Relaxed structures from a DFT study of an O vacancy holding one H in amorphous In-Sn-Zn oxide (In:Sn:Zn = 3:1:2)

They can include metastable forms and reference structures, such as a clean host or a free molecule. Learned potentials proposed many of the starting structures, and made any amorphous part.

A periodic cell (HIn30O84Sn10Zn20, charge +1), relaxed in r2SCAN:
145
Lattice="12.2497 0 0 0 12.2497 0 0 0 12.2497" pbc="T T T"
In 2.092 6.212 0.133
In 11.333 6.455 0.19
O 9.313 5.899 0.29
O 2.225 8.343 0.265
O 5.331 8.494 0.299
O 9.895 11.214 0.336
In 5.269 6.281 0.656
In 7.529 12.172 0.706
O 8.909 1.522 0.787
In 9.51 3.609 0.797
O 5.46 4.085 0.78
O 8.093 8.637 0.93
Sn 9.969 9.309 1.108
O 2.508 11.532 1.229
O 4.265 1.54 1.377
O 5.566 11.384 1.356
O 1.478 2.505 1.494
In 3.521 3.439 1.507
O 0.527 5.52 1.546
In 10.639 0.769 1.693
O 3.497 5.839 1.653
Zn 8.466 6.69 1.916
O 10.78 7.614 1.889
Zn 5.429 9.541 1.909
In 1.976 9.611 1.877
O 11.072 2.86 2.086
O 12.234 11.793 2.19
O 6.502 6.255 2.308
Zn 6.654 4.188 2.373
O 8.558 4.372 2.467
In 1.635 0.714 2.691
Sn 0.467 3.885 2.764
O 3.752 9.2 2.884
O 7.456 12.182 2.911
In 5.299 0.579 3.015
O 9.791 10.054 2.999
O 5.887 2.65 3.363
O 2.614 4.063 3.408
O 0.565 9.27 3.407
Zn 11.741 7.533 3.498
In 3.148 6.089 3.667
O 6.41 9.129 3.66
Zn 7.983 10.334 3.732
O 10.318 0.548 3.931
O 3.314 1.053 3.904
O 8.744 6.886 3.917
O 0.759 2.276 4.043
In 11.492 10.933 3.999
O 1.28 6.708 4.218
In 6.644 7.043 4.257
O 11.456 4.501 4.371
In 9.225 4.822 4.401
Zn 8.428 0.64 4.474
O 4.529 7.209 4.739
Sn 4.632 9.329 4.731
O 5.029 11.412 4.719
O 0.941 11.904 4.846
In 11.113 2.25 4.91
O 6.824 4.939 4.875
Zn 1.642 8.482 4.923
In 2.543 2.603 5.223
O 9.107 2.797 5.193
Zn 3.033 11.824 5.198
Sn 6.122 3.09 5.252
O 11.181 7.452 5.359
O 2.825 9.87 5.44
O 8.171 11.075 5.561
Zn 0.287 5.692 5.693
O 6.89 1.242 5.771
Zn 9.226 7.528 5.879
O 4.363 3.24 6.126
O 1.908 4.412 6.141
O 7.245 7.689 6.341
O 9.149 5.561 6.412
O 11.398 10.696 6.355
In 6.199 11.544 6.503
O 2.472 0.87 6.652
O 12.145 1.978 6.751
O 5.045 9.589 6.769
Sn 0.633 12.143 6.833
O 1.544 7.974 6.879
In 11.8 8.691 6.892
Zn 3.599 5.016 6.97
In 7.081 5.652 6.999
In 8.435 2.173 7.139
O 6.805 3.519 7.147
O 9.832 0.666 7.359
Zn 3.085 9.331 7.434
In 9.353 10.85 7.383
O 5.068 5.989 7.617
O 9.759 8.672 7.587
O 12.149 5.545 7.721
Zn 1.154 3.903 7.87
Zn 10.23 5.205 7.891
Zn 6.482 8.785 7.865
O 1.976 10.925 8.016
O 7.312 10.699 8.154
O 5.091 0.278 8.304
In 5.428 2.502 8.391
O 9.785 3.314 8.462
Sn 11.166 1.805 8.569
O 3.33 2.555 8.696
O 2.513 5.244 8.702
O 0.107 0.222 8.805
In 2.971 0.482 8.758
In 1.347 6.949 8.844
O 7.365 1.619 8.97
O 7.461 5.572 9.03
O 12.114 8.511 8.99
O 2.639 8.612 9.318
O 0.299 3.119 9.502
Zn 1.155 9.966 9.547
O 10.026 10.53 9.521
In 5.499 6.193 9.641
O 10.235 6.167 9.701
O 5.721 8.431 9.722
Sn 10.23 8.497 9.681
In 6.699 12 9.716
O 5.355 3.905 10.043
Zn 11.714 4.858 10.022
Zn 8.684 2.49 10.118
O 10.064 1.161 10.17
In 3.289 4.014 10.15
O 8.409 7.963 10.189
Sn 8.469 5.816 10.7
O 2.758 0.624 10.843
Sn 10.927 11.74 10.846
O 0.617 6.275 10.863
In 3.791 8.71 11.038
O 3.916 6.406 11.104
O 0.334 10.645 11.089
H 4.111 10.587 11.087
O 8.123 3.812 11.336
O 7.24 10.734 11.301
Sn 7.017 8.719 11.398
O 6.184 1.007 11.473
O 6.741 6.528 11.467
Zn 6.229 3.004 11.609
O 10.768 8.445 11.659
In 0.543 2.791 11.824
O 11.185 4.115 11.779
O 2.339 4.019 11.909
O 12.002 0.882 12.023
Zn 1.385 11.989 11.952
In 4.272 0.049 12.203

A periodic cell (HIn30O84Sn10Zn20, charge +1), relaxed in HSE06:
145
Lattice="12.2497 0 0 0 12.2497 0 0 0 12.2497" pbc="T T T"
In 2.091 6.21 0.12
In 11.329 6.468 0.192
O 9.32 5.901 0.298
O 2.241 8.335 0.278
O 5.345 8.487 0.303
O 9.936 11.206 0.333
In 5.272 6.278 0.666
In 7.517 12.188 0.714
O 8.917 1.511 0.788
In 9.507 3.61 0.806
O 5.448 4.087 0.82
O 8.106 8.643 0.926
Sn 9.973 9.313 1.103
O 2.496 11.537 1.196
O 4.239 1.55 1.385
O 5.56 11.406 1.356
O 1.475 2.526 1.476
In 3.499 3.451 1.485
O 0.521 5.504 1.518
O 3.49 5.849 1.64
In 10.648 0.773 1.682
Zn 8.455 6.69 1.923
O 10.794 7.635 1.88
In 1.997 9.624 1.865
Zn 5.436 9.554 1.905
O 11.086 2.859 2.043
O 12.244 11.835 2.207
O 6.495 6.251 2.32
Zn 6.649 4.183 2.41
O 8.559 4.354 2.477
In 1.654 0.737 2.638
Sn 0.456 3.888 2.752
O 3.761 9.26 2.886
O 7.452 12.171 2.901
In 5.287 0.58 3.018
O 9.814 10.057 2.992
O 5.929 2.609 3.386
O 2.577 4.081 3.376
O 0.585 9.298 3.391
Zn 11.739 7.575 3.501
In 3.132 6.089 3.647
O 6.412 9.122 3.672
Zn 7.996 10.334 3.732
O 10.314 0.558 3.918
O 3.289 1.043 3.89
O 8.724 6.861 3.926
O 0.747 2.275 4.016
In 11.505 10.957 3.989
O 1.285 6.726 4.212
O 11.445 4.492 4.346
In 6.631 7.029 4.269
In 9.211 4.807 4.41
Zn 8.421 0.641 4.465
O 4.515 7.221 4.696
Sn 4.642 9.344 4.723
O 5.034 11.427 4.726
In 11.118 2.239 4.901
O 6.818 4.911 4.893
Zn 1.641 8.499 4.923
O 0.93 11.895 4.879
In 2.51 2.602 5.2
O 9.128 2.796 5.213
Zn 3.015 11.825 5.191
Sn 6.101 3.073 5.268
O 11.171 7.463 5.359
O 2.845 9.866 5.441
O 8.174 11.077 5.566
Zn 0.276 5.696 5.67
O 6.898 1.248 5.788
Zn 9.212 7.502 5.889
O 4.315 3.315 5.997
O 1.861 4.388 6.138
O 7.225 7.651 6.347
O 9.124 5.541 6.419
O 11.395 10.689 6.372
In 6.218 11.542 6.499
O 2.462 0.886 6.651
O 12.113 1.938 6.738
O 5.062 9.596 6.751
Sn 0.634 12.137 6.846
O 1.516 8.001 6.882
In 11.774 8.688 6.898
Zn 3.59 4.959 6.985
In 7.06 5.628 7.016
In 8.434 2.176 7.141
O 6.767 3.489 7.167
O 9.801 0.66 7.388
Zn 3.08 9.335 7.428
In 9.359 10.85 7.385
O 9.746 8.674 7.603
O 12.121 5.577 7.717
O 5.06 5.945 7.655
Zn 1.091 3.937 7.858
Zn 10.206 5.205 7.904
Zn 6.483 8.788 7.861
O 1.998 10.947 8.017
O 7.323 10.699 8.152
O 5.141 0.271 8.316
In 5.51 2.49 8.512
O 9.786 3.298 8.457
Sn 11.158 1.787 8.56
In 3.033 0.486 8.716
O 3.431 2.552 8.688
O 2.477 5.234 8.702
O 0.086 0.206 8.789
In 1.335 6.956 8.835
O 7.404 1.606 9.007
O 7.462 5.573 9.046
O 12.097 8.504 8.988
O 2.638 8.596 9.32
O 0.277 3.115 9.481
Zn 1.157 9.96 9.523
O 10.026 10.529 9.535
In 5.509 6.198 9.66
O 10.218 6.159 9.713
O 5.737 8.421 9.733
Sn 10.225 8.507 9.691
In 6.729 11.981 9.724
Zn 11.71 4.864 10.03
Zn 8.729 2.494 10.139
O 5.351 3.921 10.103
In 3.285 4.012 10.124
O 10.097 1.155 10.18
O 8.419 7.961 10.218
Sn 8.469 5.82 10.715
O 2.823 0.584 10.793
Sn 10.943 11.734 10.847
O 0.61 6.283 10.87
In 3.79 8.701 11.043
O 3.924 6.415 11.11
O 0.342 10.649 11.065
H 4.115 10.553 11.103
O 8.134 3.816 11.348
O 7.24 10.733 11.317
Sn 7.019 8.717 11.406
O 6.19 1.008 11.48
O 6.746 6.524 11.482
Zn 6.241 3.018 11.654
O 10.766 8.447 11.659
In 0.512 2.808 11.836
O 11.164 4.109 11.769
O 2.333 4.009 11.875
Zn 1.415 12 11.882
O 12.033 0.884 12.006
In 4.28 0.065 12.208

A periodic cell (HIn30O84Sn10Zn20, charge -1), relaxed in r2SCAN:
145
Lattice="12.2497 0 0 0 12.2497 0 0 0 12.2497" pbc="T T T"
In 2.082 6.192 0.142
In 11.337 6.469 0.187
O 9.329 5.882 0.286
O 2.176 8.323 0.267
O 5.227 8.416 0.313
In 5.267 6.267 0.624
In 7.531 0.075 0.737
O 10.061 11.153 0.69
In 9.55 3.627 0.817
O 5.46 4.04 0.757
O 8.948 1.601 0.928
O 8.075 8.567 1.04
O 2.45 11.489 1.137
Sn 9.938 9.236 1.243
O 5.604 11.391 1.267
O 4.133 1.474 1.43
O 1.451 2.52 1.477
In 3.515 3.43 1.472
O 0.545 5.54 1.578
O 3.502 5.805 1.642
In 10.697 0.794 1.779
Zn 8.397 6.666 1.894
O 10.856 7.575 1.911
Zn 5.478 9.536 1.856
In 1.986 9.593 1.883
O 11.03 2.892 2.267
O 6.443 6.212 2.324
O 0.061 11.819 2.276
Zn 6.648 4.167 2.36
O 8.547 4.423 2.453
In 1.729 0.732 2.637
Sn 0.489 3.891 2.762
O 3.79 9.305 2.868
O 7.44 12.161 2.931
In 5.298 0.544 3.008
O 9.818 9.909 3.191
O 5.912 2.615 3.346
O 2.65 4.037 3.404
O 0.599 9.247 3.422
Zn 11.797 7.5 3.517
In 3.177 6.054 3.659
O 6.413 9.122 3.651
Zn 7.996 10.298 3.78
O 3.342 1.033 3.925
O 8.734 6.887 3.914
O 10.309 0.51 3.973
O 0.794 2.272 4.03
In 11.522 10.909 4.025
O 1.328 6.694 4.24
In 6.636 7.035 4.255
O 11.481 4.537 4.387
In 9.239 4.835 4.388
Zn 8.417 0.606 4.498
O 4.52 7.225 4.714
Sn 4.645 9.345 4.721
O 5.055 11.416 4.736
In 11.105 2.28 4.825
O 0.984 11.877 4.845
O 6.822 4.928 4.86
Zn 1.667 8.467 4.95
In 2.544 2.586 5.233
O 9.093 2.805 5.168
Sn 6.141 3.072 5.238
Zn 3.056 11.812 5.211
O 11.207 7.444 5.361
O 2.841 9.863 5.439
O 8.134 11.072 5.598
Zn 0.291 5.698 5.703
O 6.899 1.231 5.784
Zn 9.229 7.539 5.855
O 4.379 3.214 6.111
O 1.929 4.409 6.133
O 7.229 7.679 6.326
O 9.166 5.57 6.4
O 11.41 10.708 6.367
O 2.513 0.88 6.641
In 6.157 11.565 6.572
O 12.123 1.999 6.659
O 5.031 9.598 6.767
Sn 0.666 12.16 6.787
Zn 3.608 5.016 6.941
O 1.544 7.999 6.899
In 11.791 8.698 6.896
In 7.103 5.636 6.988
In 8.461 2.181 7.136
O 6.811 3.509 7.126
O 9.844 0.655 7.401
In 9.334 10.837 7.381
O 9.742 8.655 7.545
Zn 3.078 9.35 7.47
O 5.088 5.946 7.575
O 12.162 5.581 7.7
Zn 1.183 3.96 7.88
Zn 10.249 5.229 7.889
Zn 6.442 8.761 7.857
O 1.972 10.915 8.007
O 7.282 10.698 8.191
O 5.061 0.311 8.349
In 5.405 2.493 8.371
O 9.832 3.33 8.402
Sn 11.234 1.825 8.515
O 0.369 0.41 8.717
O 3.298 2.609 8.711
O 2.522 5.306 8.673
In 2.845 0.55 8.806
In 1.322 6.978 8.867
O 7.378 1.683 8.965
O 7.484 5.525 9.013
O 12.071 8.499 8.995
O 2.536 8.672 9.372
O 10.064 10.518 9.426
O 0.322 3.174 9.488
Zn 1.017 10.06 9.539
In 5.518 6.186 9.61
O 5.583 8.334 9.609
O 10.242 6.126 9.719
Sn 10.197 8.506 9.692
In 6.81 12.058 9.768
O 5.364 3.918 10.003
Zn 8.749 2.524 10.08
In 3.307 4.111 10.146
Zn 11.686 4.832 10.084
O 8.38 7.926 10.143
O 10.219 1.302 10.157
Sn 8.45 5.841 10.702
O 2.564 0.696 10.901
O 0.607 6.271 10.873
In 3.768 8.686 11.023
O 0.047 10.761 10.988
Sn 10.476 11.745 11.002
O 3.874 6.324 11.075
H 4.007 10.603 11.083
O 8.341 11.739 11.152
O 8.14 3.803 11.333
Sn 6.978 8.906 11.332
O 6.017 1.022 11.45
O 6.72 6.539 11.44
Zn 6.244 3.015 11.542
In 0.596 2.678 11.741
O 10.684 8.44 11.689
O 2.335 3.991 11.892
O 11.258 4.071 11.854
Zn 1.169 11.923 11.959
O 11.863 0.897 12.138
In 4.169 0.043 12.168

A periodic cell (HIn30O84Sn10Zn20, charge -1), relaxed in HSE06:
145
Lattice="12.2497 0 0 0 12.2497 0 0 0 12.2497" pbc="T T T"
In 2.078 6.197 0.124
In 11.32 6.472 0.193
O 9.31 5.895 0.307
O 2.204 8.317 0.275
O 5.258 8.406 0.306
In 5.265 6.271 0.635
O 10.157 11.15 0.683
In 7.542 0.108 0.754
In 9.535 3.64 0.836
O 5.441 4.034 0.808
O 8.982 1.6 0.938
O 8.086 8.614 1.035
O 2.446 11.481 1.073
Sn 9.95 9.249 1.229
O 5.612 11.42 1.28
O 4.054 1.466 1.442
O 1.449 2.575 1.458
In 3.492 3.451 1.45
O 0.539 5.529 1.546
O 3.492 5.816 1.628
In 10.748 0.817 1.758
Zn 5.497 9.542 1.844
Zn 8.38 6.706 1.9
O 10.855 7.596 1.903
In 2.009 9.611 1.861
O 11.057 2.916 2.202
O 6.44 6.215 2.333
O 0.11 11.889 2.309
Zn 6.636 4.169 2.405
In 1.802 0.774 2.525
O 8.538 4.389 2.478
Sn 0.482 3.908 2.766
O 3.806 9.377 2.859
O 7.442 12.161 2.927
In 5.285 0.541 3.016
O 9.848 9.931 3.175
O 5.932 2.574 3.364
O 2.611 4.062 3.377
O 0.618 9.275 3.395
Zn 11.782 7.552 3.521
In 3.153 6.061 3.639
O 6.42 9.116 3.664
Zn 8.014 10.302 3.777
O 3.316 1.014 3.918
O 8.709 6.863 3.924
O 10.32 0.532 3.954
O 0.783 2.273 4.002
In 11.542 10.945 4.005
O 1.321 6.71 4.23
In 6.62 7.019 4.268
O 11.465 4.526 4.372
In 9.222 4.816 4.397
Zn 8.425 0.616 4.486
O 4.503 7.241 4.664
Sn 4.657 9.363 4.706
O 5.057 11.431 4.743
In 11.123 2.269 4.838
O 6.806 4.893 4.875
Zn 1.655 8.482 4.945
O 0.961 11.85 4.909
In 2.502 2.575 5.213
O 9.123 2.798 5.196
Zn 3.021 11.803 5.198
Sn 6.112 3.047 5.252
O 11.19 7.45 5.363
O 2.861 9.848 5.434
O 8.146 11.076 5.6
Zn 0.273 5.705 5.688
O 6.91 1.234 5.794
Zn 9.205 7.507 5.873
O 4.323 3.284 5.974
O 1.872 4.383 6.131
O 7.197 7.632 6.332
O 9.129 5.544 6.403
O 11.393 10.695 6.407
O 2.501 0.885 6.64
In 6.182 11.56 6.565
O 12.103 1.979 6.672
O 5.048 9.606 6.743
Sn 0.659 12.146 6.824
O 1.506 8.017 6.896
In 11.755 8.689 6.906
Zn 3.592 4.934 6.963
In 7.069 5.601 7.002
In 8.46 2.178 7.141
O 6.766 3.468 7.145
O 9.821 0.65 7.435
In 9.342 10.834 7.387
Zn 3.067 9.347 7.455
O 5.068 5.885 7.619
O 9.718 8.641 7.565
O 12.116 5.604 7.706
Zn 1.1 3.982 7.86
Zn 10.201 5.223 7.906
Zn 6.429 8.756 7.851
O 1.992 10.927 8.01
O 7.298 10.697 8.185
O 5.122 0.298 8.352
O 9.827 3.31 8.413
Sn 11.226 1.808 8.525
In 5.492 2.466 8.498
O 0.344 0.395 8.722
In 2.942 0.533 8.746
O 3.401 2.595 8.694
O 2.47 5.283 8.672
In 1.311 6.984 8.857
O 7.421 1.657 9.001
O 7.494 5.522 9.02
O 12.048 8.488 8.995
O 2.537 8.652 9.366
O 0.295 3.176 9.485
Zn 1.021 10.041 9.523
O 10.033 10.497 9.451
In 5.528 6.176 9.631
O 5.589 8.31 9.605
O 10.212 6.139 9.728
Sn 10.18 8.492 9.703
In 6.865 12.019 9.793
Zn 8.785 2.515 10.112
O 5.359 3.921 10.066
In 3.3 4.098 10.112
Zn 11.685 4.864 10.062
O 10.246 1.282 10.179
O 8.372 7.922 10.2
Sn 8.437 5.844 10.724
O 2.688 0.606 10.817
O 0.594 6.288 10.878
In 3.776 8.667 11.019
O 0.058 10.774 10.961
Sn 10.498 11.727 11.001
O 3.869 6.33 11.074
H 4.055 10.547 11.094
O 8.374 11.754 11.2
O 8.151 3.801 11.348
Sn 6.962 8.965 11.307
O 6.698 6.478 11.445
O 6.048 1.028 11.473
Zn 6.258 3.037 11.595
O 10.688 8.437 11.687
In 0.529 2.761 11.772
O 11.206 4.117 11.83
Zn 1.223 11.967 11.843
O 2.327 3.99 11.85
O 11.928 0.927 12.124
In 4.206 0.036 12.168

A periodic cell (HIn30O84Sn10Zn20, charge +1), relaxed in r2SCAN:
145
Lattice="12.2497 0 0 0 12.2497 0 0 0 12.2497" pbc="T T T"
In 2.084 6.221 0.12
In 11.284 6.412 0.182
O 2.281 8.36 0.229
O 5.32 8.602 0.249
O 9.232 5.885 0.313
O 9.92 11.316 0.278
In 5.297 6.308 0.662
In 7.593 12.172 0.688
O 8.919 1.566 0.785
In 9.45 3.658 0.789
O 5.482 4.114 0.791
O 8.25 8.774 0.881
Sn 10.244 9.39 1.083
H 12.066 9.651 1.16
O 2.53 11.532 1.238
O 4.238 1.57 1.386
O 5.591 11.411 1.359
In 3.551 3.502 1.539
O 0.534 5.501 1.503
O 1.562 2.559 1.556
O 3.515 5.873 1.643
In 10.631 0.796 1.693
O 11.22 2.892 1.824
In 1.784 9.62 1.837
Zn 8.546 6.949 1.907
O 10.646 7.5 1.92
Zn 5.297 9.586 1.902
O 0.003 11.912 2.241
O 6.585 6.312 2.271
Zn 6.662 4.231 2.41
O 8.552 4.176 2.559
In 1.69 0.755 2.666
Sn 0.502 3.923 2.801
O 3.631 9.222 2.87
O 7.466 12.231 2.891
In 5.323 0.616 3.031
O 9.825 10.107 2.994
O 5.76 2.72 3.399
O 2.649 4.106 3.446
Zn 11.668 7.591 3.496
O 0.515 9.304 3.544
O 6.38 9.164 3.611
In 3.139 6.146 3.651
Zn 8.003 10.347 3.669
O 10.318 0.631 3.923
O 3.322 1.082 3.937
O 8.725 6.904 3.948
In 11.489 11 4.029
O 0.757 2.313 4.065
O 1.253 6.722 4.164
In 6.636 7.077 4.244
O 11.44 4.503 4.34
In 9.215 4.844 4.401
Zn 8.436 0.68 4.46
O 4.528 7.248 4.715
Sn 4.605 9.36 4.694
O 5.024 11.431 4.692
O 6.734 4.959 4.879
Zn 1.643 8.485 4.919
O 0.932 11.974 4.903
In 11.137 2.268 4.983
O 9.15 2.839 5.243
Zn 3.014 11.839 5.208
In 2.539 2.604 5.255
Sn 6.058 3.107 5.296
O 11.175 7.425 5.37
O 2.818 9.887 5.449
O 8.2 11.099 5.522
O 6.903 1.276 5.729
Zn 0.264 5.744 5.656
Zn 9.211 7.544 5.899
O 1.909 4.438 6.115
O 4.336 3.169 6.31
O 7.226 7.71 6.341
O 9.11 5.573 6.407
O 11.403 10.713 6.371
In 6.25 11.53 6.446
O 2.504 0.862 6.726
O 5.051 9.599 6.74
O 12.197 2.037 6.805
O 1.57 7.916 6.858
In 11.821 8.698 6.864
Sn 0.644 12.153 6.886
Zn 3.573 5.065 6.962
In 7.046 5.675 6.989
In 8.435 2.201 7.14
O 6.789 3.535 7.168
O 9.855 0.703 7.369
Zn 3.102 9.262 7.394
In 9.385 10.868 7.371
O 5.031 6.053 7.601
O 9.773 8.684 7.56
O 12.118 5.563 7.679
Zn 1.041 3.905 7.785
Zn 10.193 5.224 7.882
Zn 6.48 8.808 7.866
O 1.928 10.845 7.97
O 7.358 10.685 8.127
O 5.209 0.235 8.182
In 5.412 2.482 8.422
O 9.775 3.338 8.467
Sn 11.177 1.846 8.604
In 3.15 0.192 8.722
O 2.488 5.145 8.674
O 0.062 0.207 8.837
In 1.339 6.904 8.82
O 12.123 8.481 8.947
O 7.38 1.644 8.974
O 7.439 5.606 9.021
O 3.468 2.163 9.226
O 2.665 8.572 9.286
O 0.299 3.158 9.472
Zn 1.175 9.905 9.541
O 10.038 10.543 9.513
In 5.488 6.202 9.63
Sn 10.231 8.497 9.648
O 10.21 6.18 9.67
O 5.683 8.503 9.744
In 6.758 12.013 9.67
O 5.315 3.976 10.008
Zn 11.718 4.876 9.977
Zn 8.696 2.529 10.117
O 8.375 8.002 10.115
O 10.098 1.227 10.224
In 3.236 3.976 10.167
Sn 8.455 5.854 10.691
O 3.217 11.584 10.693
O 0.634 6.268 10.83
Sn 10.997 11.781 10.789
In 3.799 8.611 10.993
O 0.313 10.575 11.05
O 3.926 6.39 11.105
O 8.079 3.843 11.31
O 7.191 10.785 11.285
Sn 7.074 8.769 11.416
O 6.188 1.051 11.453
O 6.733 6.602 11.457
Zn 6.212 3.054 11.576
O 10.743 8.326 11.595
O 11.099 4.197 11.709
O 0.006 0.862 11.883
O 2.308 4.027 11.934
Zn 1.493 11.808 11.888
In 0.416 2.88 12.023
In 4.356 0.106 12.237

A periodic cell (HIn30O84Sn10Zn20, charge +1), relaxed in HSE06:
145
Lattice="12.2497 0 0 0 12.2497 0 0 0 12.2497" pbc="T T T"
In 4.355 0.133 0
In 2.081 6.197 0.129
In 11.288 6.419 0.188
O 2.304 8.329 0.242
O 5.328 8.584 0.239
O 9.249 5.878 0.311
O 9.915 11.31 0.278
In 5.317 6.279 0.669
In 7.582 12.178 0.687
O 8.918 1.56 0.798
In 9.462 3.653 0.795
O 5.482 4.101 0.816
O 8.259 8.77 0.868
Sn 10.246 9.389 1.083
H 12.052 9.667 1.157
O 2.509 11.532 1.228
O 4.231 1.577 1.405
O 5.578 11.421 1.352
In 3.543 3.501 1.537
O 0.537 5.491 1.503
O 1.56 2.567 1.556
O 3.524 5.868 1.633
In 10.625 0.8 1.696
O 11.221 2.889 1.832
In 1.81 9.62 1.822
Zn 8.553 6.941 1.91
O 10.651 7.505 1.917
Zn 5.3 9.586 1.89
O 12.245 11.942 2.247
O 6.585 6.304 2.28
Zn 6.674 4.218 2.434
O 8.568 4.183 2.557
In 1.689 0.762 2.65
Sn 0.5 3.921 2.802
O 3.642 9.245 2.867
O 7.456 12.215 2.879
In 5.316 0.609 3.035
O 9.835 10.097 2.994
O 5.794 2.687 3.414
O 2.633 4.12 3.431
Zn 11.671 7.612 3.498
O 0.535 9.311 3.515
In 3.132 6.15 3.63
O 6.378 9.152 3.616
Zn 8.005 10.342 3.673
O 10.31 0.625 3.917
O 3.305 1.074 3.927
O 8.715 6.882 3.954
In 11.498 11 4.008
O 0.755 2.314 4.056
O 1.269 6.729 4.178
In 6.633 7.063 4.249
O 11.444 4.501 4.328
In 9.219 4.833 4.405
Zn 8.427 0.66 4.456
O 4.524 7.251 4.681
Sn 4.614 9.363 4.684
O 5.028 11.435 4.694
O 6.736 4.941 4.887
Zn 1.638 8.498 4.922
O 0.921 11.949 4.907
In 11.135 2.258 4.957
In 2.531 2.598 5.246
Zn 3 11.835 5.2
O 9.164 2.839 5.251
Sn 6.063 3.096 5.298
O 11.175 7.448 5.374
O 2.837 9.881 5.44
O 8.186 11.091 5.531
O 6.909 1.276 5.741
Zn 0.269 5.742 5.654
Zn 9.208 7.526 5.902
O 1.899 4.408 6.129
O 4.333 3.183 6.253
O 7.218 7.679 6.342
O 9.111 5.56 6.408
O 11.396 10.71 6.379
In 6.246 11.534 6.449
O 2.481 0.872 6.703
O 5.059 9.604 6.723
O 12.147 1.969 6.773
O 1.544 7.96 6.874
In 11.797 8.705 6.877
Sn 0.632 12.15 6.876
Zn 3.581 5.025 6.979
In 7.056 5.655 6.995
In 8.434 2.192 7.135
O 6.784 3.518 7.169
O 9.812 0.683 7.401
Zn 3.089 9.292 7.393
In 9.375 10.864 7.379
O 5.052 6.005 7.626
O 9.763 8.691 7.579
O 12.118 5.587 7.68
Zn 1.049 3.934 7.81
Zn 10.195 5.216 7.888
Zn 6.472 8.806 7.853
O 1.95 10.883 7.974
O 7.345 10.695 8.128
O 5.205 0.25 8.198
In 5.441 2.49 8.444
O 9.776 3.317 8.449
Sn 11.169 1.824 8.586
In 3.137 0.268 8.696
O 2.483 5.185 8.688
O 0.058 0.203 8.816
In 1.325 6.928 8.821
O 7.377 1.642 8.987
O 7.464 5.598 9.029
O 12.11 8.492 8.955
O 3.455 2.263 9.103
O 2.659 8.588 9.31
O 0.269 3.154 9.437
Zn 1.166 9.933 9.527
O 10.034 10.541 9.53
In 5.526 6.181 9.636
O 10.211 6.168 9.681
O 5.689 8.466 9.75
Sn 10.23 8.509 9.663
In 6.755 12.015 9.671
O 5.328 3.964 10.033
Zn 11.724 4.872 9.995
Zn 8.715 2.534 10.102
O 8.387 7.995 10.139
O 10.109 1.218 10.215
In 3.254 4.01 10.159
Sn 8.47 5.854 10.7
O 3.174 11.788 10.69
O 0.64 6.271 10.844
Sn 10.984 11.782 10.805
In 3.809 8.519 10.993
O 0.308 10.603 11.041
O 3.945 6.343 11.107
O 8.106 3.842 11.314
O 7.171 10.779 11.282
Sn 7.076 8.763 11.417
O 6.196 1.047 11.469
O 6.746 6.589 11.464
Zn 6.238 3.059 11.596
O 10.745 8.324 11.598
O 11.115 4.192 11.727
O 12.231 0.881 11.889
O 2.313 4.006 11.916
Zn 1.487 11.855 11.863
In 0.414 2.879 12.042
